Relaxed structures: P42/mnm MnO2(100) on Fm-3m Cs2SnCl6(110)

6 cells of MnO2(100) on 1 of Cs2SnCl6(110), with [01-2] along [1-10]; the film is strained by +3.8% and −4.1% in the plane and +0.1% along its normal. The learned potential PET-MAD placed the film on the substrate, for up to three pairs of terminations. DFT then relaxed up to 6 Å on each side of the interface, with the rest of the substrate held and the rest of the film rigid, and the same atoms of each slab alone.

The interface (30 Cl, 10 Cs, 60 Mn, 120 O and 5 Sn atoms), relaxed in r2SCAN+rVV10:
225
Lattice="7.2744 0 0 0 10.2876 0 0 0 56" pbc="T T F"
Cl 5.512 0.003 6.877
Cl 1.758 10.284 6.878
Sn 7.272 10.285 8.539
Cl 0.001 2.454 8.605
Cs 3.639 2.467 8.641
Cs 3.639 7.818 8.632
Cl 7.268 7.829 8.598
Cl 1.714 10.283 10.329
Cl 5.558 10.285 10.328
Cl 1.918 5.147 10.486
Cl 5.355 5.141 10.484
Cs 0.002 2.559 12.229
Cl 3.631 2.695 12.239
Sn 3.638 5.145 12.244
Cl 3.639 7.597 12.24
Cs 0.002 7.729 12.229
Cl 1.904 5.144 13.975
Cl 5.371 5.144 13.975
Cl 1.734 0 14.145
Cl 5.541 0 14.145
Sn 0 0 15.879
Cl 0 2.452 15.879
Cs 3.637 2.572 15.879
Cs 3.637 7.716 15.879
Cl 0 7.836 15.879
Cl 1.734 0 17.613
Cl 5.541 0 17.613
Cl 1.904 5.144 17.783
Cl 5.371 5.144 17.783
Cs 7.273 2.56 19.535
Cl 3.633 2.692 19.533
Sn 3.635 5.139 19.521
Cl 3.634 7.587 19.537
Cs 7.27 7.724 19.529
Cl 1.902 5.139 21.272
Cl 5.353 5.136 21.28
Cl 5.551 0.009 21.397
Cl 1.725 10.281 21.45
Cl 7.225 7.824 23.141
Cl 7.265 2.446 23.17
Cs 3.6 2.507 23.205
Cs 3.591 7.772 23.18
Sn 7.247 10.278 23.199
Cl 5.409 0.004 24.801
Cl 1.712 10.241 24.901
O 2.162 2.03 27.417
O 4.563 3.752 27.4
O 6.996 5.45 27.414
O 2.153 7.153 27.416
O 4.577 8.845 27.434
O 7.034 0.278 27.454
Mn 0.589 1.653 28.315
Mn 3.006 3.38 28.323
Mn 5.434 5.095 28.319
Mn 0.585 6.808 28.315
Mn 3.008 8.52 28.315
Mn 5.438 10.229 28.308
O 6.067 1.622 29.054
O 1.221 3.341 29.066
O 3.646 5.055 29.071
O 6.068 6.765 29.067
O 1.214 8.479 29.064
O 3.641 10.197 29.056
O 1.25 0.728 29.698
O 3.674 2.441 29.691
O 6.097 4.152 29.687
O 1.245 5.872 29.691
O 3.667 7.587 29.696
O 6.093 9.3 29.694
Mn 2.977 0.85 30.485
Mn 5.402 2.565 30.485
Mn 0.552 4.282 30.486
Mn 2.975 5.998 30.489
Mn 5.398 7.712 30.488
Mn 0.55 9.425 30.485
O 4.671 1.03 31.307
O 7.093 2.745 31.308
O 2.242 4.462 31.31
O 4.666 6.177 31.311
O 7.091 7.891 31.31
O 2.245 9.603 31.308
O 7.089 0.18 31.878
O 2.24 1.895 31.877
O 4.664 3.609 31.875
O 7.087 5.324 31.877
O 2.238 7.039 31.879
O 4.663 8.754 31.878
Mn 0.552 1.711 32.705
Mn 2.977 3.425 32.705
Mn 5.402 5.14 32.705
Mn 0.552 6.854 32.705
Mn 2.977 8.569 32.705
Mn 5.402 10.284 32.705
O 6.155 1.496 33.591
O 1.305 3.21 33.591
O 3.73 4.925 33.591
O 6.155 6.639 33.591
O 1.305 8.354 33.591
O 3.73 10.069 33.591
O 1.305 0.64 34.014
O 3.729 2.354 34.014
O 6.154 4.069 34.014
O 1.305 5.783 34.014
O 3.729 7.498 34.014
O 6.154 9.213 34.014
Mn 2.978 0.855 34.898
Mn 5.402 2.569 34.898
Mn 0.553 4.284 34.898
Mn 2.978 5.998 34.898
Mn 5.402 7.713 34.898
Mn 0.553 9.428 34.898
O 4.65 1.072 35.785
O 7.074 2.787 35.785
O 2.225 4.501 35.785
O 4.65 6.216 35.785
O 7.074 7.931 35.785
O 2.225 9.645 35.785
O 7.075 0.215 36.205
O 2.225 1.93 36.205
O 4.65 3.644 36.205
O 7.075 5.359 36.205
O 2.225 7.074 36.205
O 4.65 8.788 36.205
Mn 0.552 1.711 37.091
Mn 2.977 3.425 37.091
Mn 5.402 5.14 37.091
Mn 0.552 6.854 37.091
Mn 2.977 8.569 37.091
Mn 5.402 10.284 37.091
O 6.155 1.496 37.977
O 1.305 3.21 37.977
O 3.73 4.925 37.977
O 6.155 6.639 37.977
O 1.305 8.354 37.977
O 3.73 10.069 37.977
O 1.305 0.64 38.4
O 3.729 2.354 38.4
O 6.154 4.069 38.4
O 1.305 5.783 38.4
O 3.729 7.498 38.4
O 6.154 9.213 38.4
Mn 2.978 0.855 39.285
Mn 5.402 2.569 39.285
Mn 0.553 4.284 39.285
Mn 2.978 5.998 39.285
Mn 5.402 7.713 39.285
Mn 0.553 9.428 39.285
O 4.65 1.072 40.171
O 7.074 2.787 40.171
O 2.225 4.501 40.171
O 4.65 6.216 40.171
O 7.074 7.931 40.171
O 2.225 9.645 40.171
O 7.075 0.215 40.592
O 2.225 1.93 40.592
O 4.65 3.644 40.592
O 7.075 5.359 40.592
O 2.225 7.074 40.592
O 4.65 8.788 40.592
Mn 0.552 1.711 41.478
Mn 2.977 3.425 41.478
Mn 5.402 5.14 41.478
Mn 0.552 6.854 41.478
Mn 2.977 8.569 41.478
Mn 5.402 10.284 41.478
O 6.155 1.496 42.364
O 1.305 3.21 42.364
O 3.73 4.925 42.364
O 6.155 6.639 42.364
O 1.305 8.354 42.364
O 3.73 10.069 42.364
O 1.305 0.64 42.787
O 3.729 2.354 42.787
O 6.154 4.069 42.787
O 1.305 5.783 42.787
O 3.729 7.498 42.787
O 6.154 9.213 42.787
Mn 2.978 0.855 43.671
Mn 5.402 2.569 43.671
Mn 0.553 4.284 43.671
Mn 2.978 5.998 43.671
Mn 5.402 7.713 43.671
Mn 0.553 9.428 43.671
O 4.67 1.031 44.519
O 7.095 2.745 44.519
O 2.245 4.46 44.519
O 4.67 6.175 44.519
O 7.095 7.889 44.519
O 2.245 9.604 44.519
O 7.097 0.172 45.043
O 2.247 1.887 45.043
O 4.672 3.602 45.043
O 7.097 5.316 45.043
O 2.247 7.031 45.043
O 4.672 8.745 45.043
Mn 5.396 0.002 45.884
Mn 0.546 1.717 45.884
Mn 2.971 3.431 45.884
Mn 5.396 5.146 45.884
Mn 0.546 6.861 45.884
Mn 2.971 8.575 45.884
O 6.086 1.597 46.686
O 1.236 3.311 46.686
O 3.661 5.026 46.686
O 6.086 6.74 46.686
O 1.236 8.455 46.686
O 3.661 10.169 46.686
O 1.199 0.799 47.34
O 3.623 2.513 47.34
O 6.048 4.228 47.34
O 1.199 5.943 47.34
O 3.623 7.657 47.34
O 6.048 9.372 47.34
Mn 3.02 0.784 48.122
Mn 5.445 2.498 48.122
Mn 0.595 4.213 48.122
Mn 3.02 5.928 48.122
Mn 5.445 7.642 48.122
Mn 0.595 9.357 48.122
O 4.532 1.216 49.079
O 6.957 2.93 49.079
O 2.107 4.645 49.079
O 4.532 6.36 49.079
O 6.957 8.074 49.079
O 2.107 9.789 49.079

The strained slab of P42/mnm MnO2(100) alone (60 Mn and 120 O atoms), relaxed in r2SCAN+rVV10:
180
Lattice="7.2744 0 0 0 10.2876 0 0 0 35.84" pbc="T T F"
O 7.007 0.294 7.146
O 2.157 2.009 7.147
O 4.582 3.724 7.147
O 7.006 5.439 7.147
O 2.157 7.153 7.146
O 4.582 8.868 7.146
Mn 0.59 1.653 8.042
Mn 3.015 3.368 8.042
Mn 5.44 5.082 8.042
Mn 0.59 6.797 8.042
Mn 3.015 8.511 8.042
Mn 5.44 10.226 8.042
O 6.072 1.615 8.789
O 1.222 3.33 8.789
O 3.647 5.045 8.789
O 6.072 6.76 8.789
O 1.222 8.474 8.789
O 3.647 10.189 8.789
O 1.251 0.718 9.418
O 3.676 2.432 9.418
O 6.101 4.147 9.418
O 1.251 5.862 9.418
O 3.676 7.576 9.418
O 6.101 9.291 9.418
Mn 2.982 0.843 10.213
Mn 5.406 2.557 10.213
Mn 0.557 4.272 10.213
Mn 2.982 5.986 10.213
Mn 5.406 7.701 10.213
Mn 0.557 9.416 10.213
O 4.674 1.021 11.036
O 7.099 2.736 11.036
O 2.25 4.45 11.036
O 4.674 6.165 11.036
O 7.099 7.879 11.036
O 2.25 9.594 11.036
O 7.095 0.17 11.606
O 2.245 1.885 11.606
O 4.67 3.6 11.606
O 7.095 5.314 11.606
O 2.245 7.029 11.606
O 4.67 8.743 11.606
Mn 0.56 1.699 12.436
Mn 2.985 3.414 12.436
Mn 5.41 5.128 12.436
Mn 0.56 6.843 12.436
Mn 2.985 8.558 12.436
Mn 5.41 10.272 12.436
O 6.162 1.484 13.322
O 1.312 3.199 13.322
O 3.737 4.913 13.322
O 6.162 6.628 13.322
O 1.312 8.343 13.322
O 3.737 10.057 13.322
O 1.312 0.628 13.745
O 3.737 2.343 13.745
O 6.162 4.057 13.745
O 1.312 5.772 13.745
O 3.737 7.487 13.745
O 6.162 9.201 13.745
Mn 2.985 0.843 14.629
Mn 5.41 2.558 14.629
Mn 0.56 4.272 14.629
Mn 2.985 5.987 14.629
Mn 5.41 7.702 14.629
Mn 0.56 9.416 14.629
O 4.657 1.061 15.516
O 7.082 2.775 15.516
O 2.232 4.49 15.516
O 4.657 6.205 15.516
O 7.082 7.919 15.516
O 2.232 9.634 15.516
O 7.082 0.204 15.936
O 2.233 1.919 15.936
O 4.658 3.633 15.936
O 7.082 5.348 15.936
O 2.233 7.062 15.936
O 4.658 8.777 15.936
Mn 0.56 1.699 16.822
Mn 2.985 3.414 16.822
Mn 5.41 5.128 16.822
Mn 0.56 6.843 16.822
Mn 2.985 8.558 16.822
Mn 5.41 10.272 16.822
O 6.162 1.484 17.708
O 1.312 3.199 17.708
O 3.737 4.913 17.708
O 6.162 6.628 17.708
O 1.312 8.343 17.708
O 3.737 10.057 17.708
O 1.312 0.628 18.131
O 3.737 2.343 18.131
O 6.162 4.057 18.131
O 1.312 5.772 18.131
O 3.737 7.487 18.131
O 6.162 9.201 18.131
Mn 2.985 0.843 19.016
Mn 5.41 2.558 19.016
Mn 0.56 4.272 19.016
Mn 2.985 5.987 19.016
Mn 5.41 7.702 19.016
Mn 0.56 9.416 19.016
O 4.657 1.061 19.902
O 7.082 2.775 19.902
O 2.232 4.49 19.902
O 4.657 6.205 19.902
O 7.082 7.919 19.902
O 2.232 9.634 19.902
O 7.082 0.204 20.323
O 2.233 1.919 20.323
O 4.658 3.633 20.323
O 7.082 5.348 20.323
O 2.233 7.062 20.323
O 4.658 8.777 20.323
Mn 0.56 1.699 21.209
Mn 2.985 3.414 21.209
Mn 5.41 5.128 21.209
Mn 0.56 6.843 21.209
Mn 2.985 8.558 21.209
Mn 5.41 10.272 21.209
O 6.162 1.484 22.095
O 1.312 3.199 22.095
O 3.737 4.913 22.095
O 6.162 6.628 22.095
O 1.312 8.343 22.095
O 3.737 10.057 22.095
O 1.312 0.628 22.518
O 3.737 2.343 22.518
O 6.162 4.057 22.518
O 1.312 5.772 22.518
O 3.737 7.487 22.518
O 6.162 9.201 22.518
Mn 2.985 0.843 23.402
Mn 5.41 2.558 23.402
Mn 0.56 4.272 23.402
Mn 2.985 5.987 23.402
Mn 5.41 7.702 23.402
Mn 0.56 9.416 23.402
O 4.677 1.02 24.25
O 7.102 2.734 24.25
O 2.253 4.449 24.25
O 4.677 6.163 24.25
O 7.102 7.878 24.25
O 2.253 9.592 24.25
O 7.104 0.161 24.774
O 2.255 1.875 24.774
O 4.68 3.59 24.774
O 7.104 5.305 24.774
O 2.255 7.019 24.774
O 4.68 8.734 24.774
Mn 0.553 1.705 25.615
Mn 2.978 3.42 25.615
Mn 5.403 5.135 25.615
Mn 0.553 6.849 25.615
Mn 2.978 8.564 25.615
Mn 5.403 10.278 25.615
O 6.094 1.585 26.417
O 1.244 3.3 26.417
O 3.669 5.014 26.417
O 6.094 6.729 26.417
O 1.244 8.443 26.417
O 3.669 10.158 26.417
O 1.206 0.787 27.071
O 3.631 2.502 27.071
O 6.056 4.217 27.071
O 1.206 5.931 27.071
O 3.631 7.646 27.071
O 6.056 9.36 27.071
Mn 3.027 0.772 27.853
Mn 5.452 2.487 27.853
Mn 0.603 4.202 27.853
Mn 3.027 5.916 27.853
Mn 5.452 7.631 27.853
Mn 0.603 9.345 27.853
O 4.54 1.204 28.81
O 6.965 2.919 28.81
O 2.115 4.634 28.81
O 4.54 6.348 28.81
O 6.965 8.063 28.81
O 2.115 9.777 28.81
